Relaxed structures from a DFT study of Sc at the Σ11 (113)[1-10] symmetric tilt grain boundary in fcc Rh

They can include metastable forms and reference structures, such as a clean host or a free molecule. Learned potentials proposed many of the starting structures, and made any amorphous part.

A slab (Rh167Sc), relaxed in r2SCAN with the first 21 atoms held:
168
Lattice="9.4061 4.4566 0 0 8.9132 0 0 0 39.15" pbc="T T F"
Rh 1.341 5.662 18.885
Rh 4.028 5.662 18.885
Rh 6.716 5.662 18.885
Rh 9.403 5.662 18.885
Rh 2.685 10.119 18.885
Rh 5.372 10.119 18.885
Rh 8.059 10.119 18.885
Rh 1.341 3.236 20.149
Rh 4.028 3.236 20.149
Rh 6.716 3.236 20.149
Rh 2.685 7.693 20.149
Rh 5.372 7.693 20.149
Rh 8.059 7.693 20.149
Rh 9.403 12.149 20.149
Rh 1.341 5.663 21.413
Rh 4.028 5.664 21.413
Rh 6.716 5.664 21.413
Rh 9.403 5.664 21.413
Rh 2.685 10.12 21.413
Rh 5.372 10.12 21.413
Rh 8.059 10.12 21.413
Sc 2.682 9.984 6.255
Rh 1.336 5.685 6.465
Rh 4.03 5.684 6.466
Rh 6.685 5.711 6.477
Rh 9.333 5.713 6.458
Rh 5.438 10.171 6.458
Rh 8.086 10.168 6.478
Rh 0.025 7.729 7.423
Rh 5.345 7.728 7.424
Rh 1.349 3.242 7.455
Rh 4.019 3.242 7.456
Rh 6.721 3.266 7.452
Rh 2.685 7.662 7.466
Rh 8.053 7.723 7.451
Rh 1.357 0.802 8.6
Rh 4.012 9.714 8.601
Rh 2.684 5.2 8.655
Rh 8.065 5.25 8.653
Rh 0.004 5.261 8.657
Rh 5.363 5.262 8.657
Rh 6.709 9.707 8.653
Rh 2.684 2.82 9.756
Rh 5.371 2.826 9.769
Rh 1.344 7.302 9.78
Rh 4.024 7.301 9.781
Rh 6.706 7.287 9.766
Rh 9.402 7.281 9.77
Rh 8.068 11.744 9.765
Rh 1.34 4.856 10.917
Rh 4.03 4.856 10.917
Rh 6.715 4.856 10.905
Rh 9.389 4.857 10.931
Rh 2.684 9.325 10.903
Rh 5.385 9.314 10.931
Rh 8.06 9.313 10.905
Rh 1.338 2.426 12.05
Rh 4.029 2.426 12.049
Rh 2.684 6.888 12.045
Rh 5.37 6.884 12.056
Rh 8.056 6.887 12.051
Rh 6.717 11.344 12.051
Rh 9.403 11.34 12.056
Rh 2.683 4.453 13.217
Rh 5.372 4.453 13.215
Rh 8.061 4.456 13.211
Rh 1.343 8.912 13.214
Rh 4.024 8.912 13.213
Rh 6.712 8.912 13.211
Rh 9.401 8.909 13.215
Rh 2.683 2.022 14.351
Rh 1.34 6.478 14.35
Rh 4.026 6.478 14.351
Rh 6.713 6.48 14.351
Rh 9.402 6.481 14.352
Rh 5.37 10.937 14.351
Rh 8.059 10.937 14.351
Rh 1.339 4.045 15.505
Rh 4.028 4.045 15.505
Rh 6.718 4.048 15.499
Rh 2.683 8.503 15.504
Rh 5.369 8.502 15.503
Rh 8.055 8.505 15.499
Rh 9.404 12.959 15.504
Rh 1.339 1.622 16.642
Rh 2.684 6.078 16.64
Rh 5.373 6.077 16.641
Rh 8.059 6.081 16.64
Rh 4.028 10.535 16.641
Rh 6.715 10.537 16.64
Rh 9.401 10.534 16.641
Rh 2.684 3.643 17.821
Rh 5.371 3.643 17.824
Rh 1.339 8.099 17.821
Rh 4.028 8.099 17.821
Rh 6.715 8.1 17.82
Rh 9.402 8.099 17.824
Rh 8.058 12.557 17.819
Rh 2.683 3.644 22.473
Rh 5.371 3.645 22.474
Rh 1.339 8.101 22.474
Rh 4.027 8.101 22.474
Rh 6.715 8.101 22.474
Rh 9.402 8.102 22.474
Rh 8.058 12.558 22.474
Rh 1.34 1.625 23.656
Rh 2.684 6.081 23.656
Rh 5.371 6.082 23.656
Rh 8.059 6.081 23.656
Rh 4.027 10.538 23.656
Rh 6.715 10.538 23.656
Rh 9.402 10.538 23.656
Rh 1.34 4.051 24.799
Rh 4.027 4.051 24.799
Rh 6.715 4.051 24.799
Rh 2.684 8.507 24.799
Rh 5.371 8.507 24.799
Rh 8.059 8.508 24.799
Rh 9.402 12.964 24.799
Rh 2.683 2.026 25.937
Rh 1.339 6.483 25.937
Rh 4.027 6.483 25.937
Rh 6.714 6.483 25.937
Rh 9.402 6.483 25.937
Rh 5.371 10.939 25.937
Rh 8.058 10.939 25.937
Rh 2.683 4.458 27.098
Rh 5.371 4.458 27.099
Rh 8.058 4.458 27.099
Rh 1.34 8.915 27.099
Rh 4.027 8.915 27.099
Rh 6.715 8.915 27.099
Rh 9.402 8.915 27.099
Rh 1.341 2.433 28.243
Rh 4.028 2.433 28.243
Rh 2.684 6.889 28.243
Rh 5.372 6.889 28.243
Rh 8.059 6.889 28.243
Rh 6.716 11.346 28.243
Rh 9.403 11.346 28.243
Rh 1.341 4.861 29.374
Rh 4.028 4.861 29.374
Rh 6.715 4.861 29.374
Rh 9.403 4.861 29.374
Rh 2.684 9.317 29.374
Rh 5.372 9.317 29.374
Rh 8.059 9.317 29.374
Rh 2.684 2.816 30.508
Rh 5.372 2.816 30.508
Rh 1.34 7.272 30.508
Rh 4.028 7.272 30.508
Rh 6.715 7.272 30.508
Rh 9.403 7.272 30.508
Rh 8.059 11.729 30.508
Rh 1.341 0.822 31.712
Rh 2.685 5.279 31.713
Rh 5.373 5.279 31.712
Rh 8.06 5.279 31.712
Rh 4.029 9.736 31.712
Rh 6.716 9.736 31.712
Rh 9.404 9.736 31.712
Rh 1.34 3.269 32.676
Rh 4.027 3.269 32.675
Rh 6.715 3.269 32.675
Rh 2.683 7.725 32.676
Rh 5.371 7.725 32.675
Rh 8.058 7.725 32.675
Rh 9.402 12.182 32.675

A slab (Rh167Sc), relaxed in r2SCAN with the first 21 atoms held:
168
Lattice="9.4061 4.4566 0 0 8.9132 0 0 0 39.15" pbc="T T F"
Rh 1.341 5.662 18.885
Rh 4.028 5.662 18.885
Rh 6.716 5.662 18.885
Rh 9.403 5.662 18.885
Rh 2.685 10.119 18.885
Rh 5.372 10.119 18.885
Rh 8.059 10.119 18.885
Rh 1.341 3.236 20.149
Rh 4.028 3.236 20.149
Rh 6.716 3.236 20.149
Rh 2.685 7.693 20.149
Rh 5.372 7.693 20.149
Rh 8.059 7.693 20.149
Rh 9.403 12.149 20.149
Rh 1.341 5.663 21.413
Rh 4.028 5.664 21.413
Rh 6.716 5.664 21.413
Rh 9.403 5.664 21.413
Rh 2.685 10.12 21.413
Rh 5.372 10.12 21.413
Rh 8.059 10.12 21.413
Rh 1.339 5.7 6.478
Rh 4.027 5.7 6.478
Rh 6.714 5.7 6.478
Rh 9.402 5.7 6.478
Rh 2.683 10.157 6.478
Rh 5.37 10.156 6.478
Rh 8.058 10.156 6.478
Rh 1.341 3.255 7.442
Rh 4.028 3.254 7.441
Rh 6.716 3.254 7.442
Rh 2.685 7.711 7.442
Rh 5.372 7.711 7.442
Rh 8.06 7.711 7.442
Rh 9.403 12.168 7.441
Rh 1.34 0.79 8.647
Rh 2.684 5.246 8.647
Rh 5.371 5.246 8.647
Rh 8.059 5.247 8.647
Rh 4.028 9.703 8.647
Rh 6.715 9.703 8.647
Rh 9.403 9.703 8.647
Rh 2.684 2.835 9.777
Rh 5.371 2.835 9.777
Rh 1.34 7.291 9.777
Rh 4.027 7.291 9.777
Rh 6.715 7.291 9.777
Rh 9.402 7.291 9.777
Rh 8.059 11.748 9.777
Rh 1.341 4.863 10.913
Rh 4.028 4.864 10.913
Rh 6.716 4.864 10.913
Rh 9.403 4.863 10.913
Rh 2.684 9.32 10.913
Rh 5.372 9.32 10.913
Rh 8.059 9.32 10.913
Rh 1.339 2.432 12.052
Rh 4.027 2.432 12.052
Rh 2.683 6.889 12.052
Rh 5.371 6.889 12.052
Rh 8.058 6.889 12.052
Rh 6.715 11.345 12.052
Rh 9.402 11.345 12.052
Rh 2.683 4.457 13.217
Rh 5.37 4.457 13.217
Rh 8.058 4.457 13.217
Rh 1.339 8.914 13.217
Rh 4.027 8.914 13.217
Rh 6.714 8.914 13.217
Rh 9.402 8.914 13.217
Rh 2.683 2.025 14.351
Rh 1.339 6.482 14.351
Rh 4.027 6.482 14.351
Rh 6.714 6.482 14.351
Rh 9.402 6.482 14.351
Rh 5.37 10.939 14.351
Rh 8.058 10.939 14.351
Rh 1.34 4.048 15.505
Rh 4.027 4.048 15.504
Rh 6.715 4.048 15.504
Rh 2.684 8.504 15.504
Rh 5.371 8.504 15.504
Rh 8.059 8.504 15.504
Rh 9.402 12.961 15.504
Rh 1.34 1.623 16.642
Rh 2.684 6.08 16.642
Rh 5.371 6.08 16.642
Rh 8.058 6.08 16.642
Rh 4.028 10.536 16.642
Rh 6.715 10.536 16.642
Rh 9.402 10.536 16.642
Rh 2.684 3.643 17.821
Rh 5.371 3.643 17.822
Rh 1.34 8.1 17.821
Rh 4.027 8.1 17.822
Rh 6.715 8.1 17.822
Rh 9.402 8.1 17.821
Rh 8.059 12.557 17.822
Rh 2.684 3.645 22.473
Rh 5.374 3.646 22.477
Rh 1.34 8.102 22.471
Rh 4.026 8.101 22.472
Rh 6.712 8.102 22.477
Rh 9.402 8.101 22.473
Rh 8.06 12.558 22.472
Rh 1.34 1.624 23.656
Rh 2.683 6.081 23.656
Rh 5.37 6.081 23.654
Rh 8.059 6.082 23.655
Rh 4.028 10.539 23.654
Rh 6.716 10.538 23.655
Rh 9.404 10.538 23.655
Rh 4.029 4.049 24.795
Rh 1.34 4.051 24.796
Rh 6.721 4.052 24.797
Rh 2.681 8.508 24.798
Rh 5.366 8.508 24.797
Rh 8.057 8.506 24.795
Rh 9.405 12.965 24.798
Rh 2.682 2.025 25.938
Rh 1.34 6.487 25.942
Rh 4.023 6.482 25.934
Rh 6.713 6.484 25.936
Rh 9.403 6.481 25.938
Rh 5.372 10.941 25.936
Rh 8.062 10.939 25.934
Rh 2.685 4.456 27.093
Rh 5.369 4.457 27.088
Rh 8.048 4.456 27.08
Rh 1.34 8.923 27.111
Rh 4.037 8.913 27.08
Rh 6.716 8.913 27.089
Rh 9.402 8.913 27.093
Rh 4.023 2.431 28.245
Rh -0.001 6.899 28.244
Rh 2.681 6.899 28.244
Rh 5.372 6.888 28.245
Rh 8.063 6.887 28.245
Rh 6.715 11.344 28.245
Rh 1.34 2.432 28.267
Rh 0.004 0.413 29.391
Rh 1.341 4.861 29.353
Rh 4.037 4.871 29.351
Rh 6.717 4.858 29.357
Rh 2.677 9.326 29.39
Rh 5.369 9.315 29.358
Rh 8.049 9.328 29.351
Rh 2.681 2.821 30.521
Rh 5.367 2.812 30.51
Rh 1.34 7.295 30.539
Rh 4.014 7.294 30.518
Rh 6.72 7.269 30.511
Rh 9.405 7.278 30.521
Rh 8.072 11.75 30.518
Rh 2.703 5.274 31.639
Rh 9.383 9.731 31.639
Rh 8.021 5.249 31.694
Rh 5.343 5.272 31.707
Rh 4.066 9.707 31.694
Rh 6.743 9.729 31.706
Sc 1.34 0.852 31.985
Rh 3.993 3.246 32.687
Rh 6.686 3.263 32.684
Rh 1.339 3.391 32.749
Rh 2.715 7.651 32.746
Rh 5.399 7.72 32.683
Rh 8.092 7.702 32.687
Rh 9.371 12.107 32.746

A slab (Rh167Sc), relaxed in r2SCAN with the first 21 atoms held:
168
Lattice="9.4061 4.4566 0 0 8.9132 0 0 0 39.15" pbc="T T F"
Rh 1.341 5.662 18.885
Rh 4.028 5.662 18.885
Rh 6.716 5.662 18.885
Rh 9.403 5.662 18.885
Rh 2.685 10.119 18.885
Rh 5.372 10.119 18.885
Rh 8.059 10.119 18.885
Rh 1.341 3.236 20.149
Rh 4.028 3.236 20.149
Rh 6.716 3.236 20.149
Rh 2.685 7.693 20.149
Rh 5.372 7.693 20.149
Rh 8.059 7.693 20.149
Rh 9.403 12.149 20.149
Rh 1.341 5.663 21.413
Rh 4.028 5.664 21.413
Rh 6.716 5.664 21.413
Rh 9.403 5.664 21.413
Rh 2.685 10.12 21.413
Rh 5.372 10.12 21.413
Rh 8.059 10.12 21.413
Rh 1.339 5.701 6.478
Rh 4.027 5.701 6.478
Rh 6.714 5.701 6.478
Rh 9.402 5.701 6.478
Rh 2.683 10.158 6.478
Rh 5.371 10.158 6.478
Rh 8.058 10.158 6.478
Rh 1.341 3.256 7.441
Rh 4.028 3.256 7.441
Rh 6.716 3.256 7.441
Rh 2.685 7.713 7.441
Rh 5.372 7.713 7.441
Rh 8.06 7.713 7.441
Rh 9.403 12.169 7.441
Rh 1.34 0.791 8.648
Rh 2.684 5.248 8.648
Rh 5.371 5.248 8.648
Rh 8.059 5.248 8.648
Rh 4.028 9.704 8.648
Rh 6.715 9.704 8.648
Rh 9.403 9.704 8.648
Rh 2.684 2.836 9.777
Rh 5.371 2.836 9.777
Rh 1.34 7.292 9.777
Rh 4.027 7.293 9.777
Rh 6.715 7.293 9.777
Rh 9.402 7.293 9.777
Rh 8.059 11.749 9.777
Rh 1.341 4.865 10.913
Rh 4.028 4.865 10.913
Rh 6.716 4.865 10.913
Rh 9.403 4.865 10.913
Rh 2.684 9.321 10.913
Rh 5.372 9.321 10.913
Rh 8.059 9.321 10.913
Rh 1.34 2.433 12.053
Rh 4.027 2.433 12.053
Rh 2.683 6.89 12.053
Rh 5.371 6.89 12.053
Rh 8.058 6.89 12.053
Rh 6.714 11.347 12.053
Rh 9.402 11.347 12.053
Rh 2.683 4.458 13.217
Rh 5.37 4.458 13.217
Rh 8.058 4.458 13.217
Rh 1.339 8.915 13.217
Rh 4.027 8.915 13.217
Rh 6.714 8.915 13.217
Rh 9.402 8.915 13.217
Rh 2.683 2.026 14.352
Rh 1.339 6.483 14.351
Rh 4.027 6.483 14.351
Rh 6.714 6.483 14.352
Rh 9.402 6.483 14.352
Rh 5.37 10.939 14.352
Rh 8.058 10.939 14.352
Rh 1.34 4.048 15.504
Rh 4.027 4.048 15.504
Rh 6.715 4.048 15.504
Rh 2.684 8.505 15.504
Rh 5.371 8.505 15.504
Rh 8.059 8.505 15.504
Rh 9.402 12.962 15.504
Rh 1.34 1.623 16.642
Rh 2.684 6.08 16.642
Rh 5.371 6.08 16.642
Rh 8.059 6.08 16.642
Rh 4.028 10.537 16.642
Rh 6.715 10.537 16.642
Rh 9.402 10.537 16.642
Rh 2.684 3.644 17.821
Rh 5.371 3.644 17.821
Rh 1.34 8.1 17.821
Rh 4.027 8.1 17.821
Rh 6.715 8.1 17.822
Rh 9.402 8.101 17.821
Rh 8.059 12.557 17.821
Rh 2.683 3.645 22.473
Rh 5.371 3.646 22.473
Rh 1.34 8.101 22.472
Rh 4.027 8.101 22.473
Rh 6.714 8.101 22.473
Rh 9.402 8.102 22.472
Rh 8.059 12.558 22.472
Rh 1.341 1.626 23.653
Rh 2.684 6.081 23.656
Rh 5.372 6.082 23.655
Rh 8.062 6.082 23.658
Rh 4.026 10.539 23.653
Rh 6.711 10.539 23.658
Rh 9.402 10.539 23.655
Rh 1.34 4.05 24.797
Rh 4.027 4.05 24.798
Rh 6.717 4.054 24.799
Rh 0.001 8.508 24.796
Rh 2.684 8.508 24.801
Rh 5.367 8.508 24.797
Rh 8.056 8.511 24.799
Rh 2.683 2.031 25.939
Rh 1.338 6.482 25.934
Rh 4.028 6.482 25.935
Rh 6.713 6.482 25.935
Rh 9.389 6.482 25.918
Rh 5.383 10.939 25.918
Rh 8.06 10.939 25.935
Rh 2.684 4.452 27.112
Rh 5.372 4.461 27.099
Rh 8.062 4.462 27.104
Rh 1.346 8.92 27.103
Rh 4.022 8.921 27.104
Rh 6.712 8.918 27.104
Rh 9.402 8.918 27.099
Rh 1.324 2.431 28.225
Rh 4.044 2.431 28.226
Rh 2.684 6.864 28.231
Rh 5.38 6.915 28.229
Rh 8.056 6.893 28.247
Rh 6.718 11.349 28.247
Rh 9.394 11.371 28.228
Rh 0.018 0.42 29.389
Rh 1.334 4.871 29.375
Rh 4.034 4.871 29.374
Rh 6.719 4.864 29.373
Rh 2.684 9.31 29.395
Rh 5.35 9.334 29.389
Rh 8.055 9.321 29.373
Sc 2.684 2.841 30.542
Rh 5.391 2.823 30.52
Rh 1.345 7.268 30.509
Rh 4.023 7.268 30.509
Rh 6.681 7.268 30.509
Rh 9.383 7.278 30.519
Rh 8.094 11.724 30.51
Rh 0.008 5.254 31.711
Rh 5.363 5.255 31.71
Rh 8.059 5.267 31.713
Rh 6.718 9.723 31.711
Rh 1.312 0.813 31.793
Rh 2.684 5.286 31.772
Rh 4.058 9.726 31.791
Rh 1.317 3.245 32.718
Rh 4.05 3.246 32.718
Rh 6.733 3.246 32.681
Rh 2.684 7.745 32.684
Rh 5.371 7.689 32.688
Rh 8.039 7.702 32.682
Rh 9.403 12.146 32.688
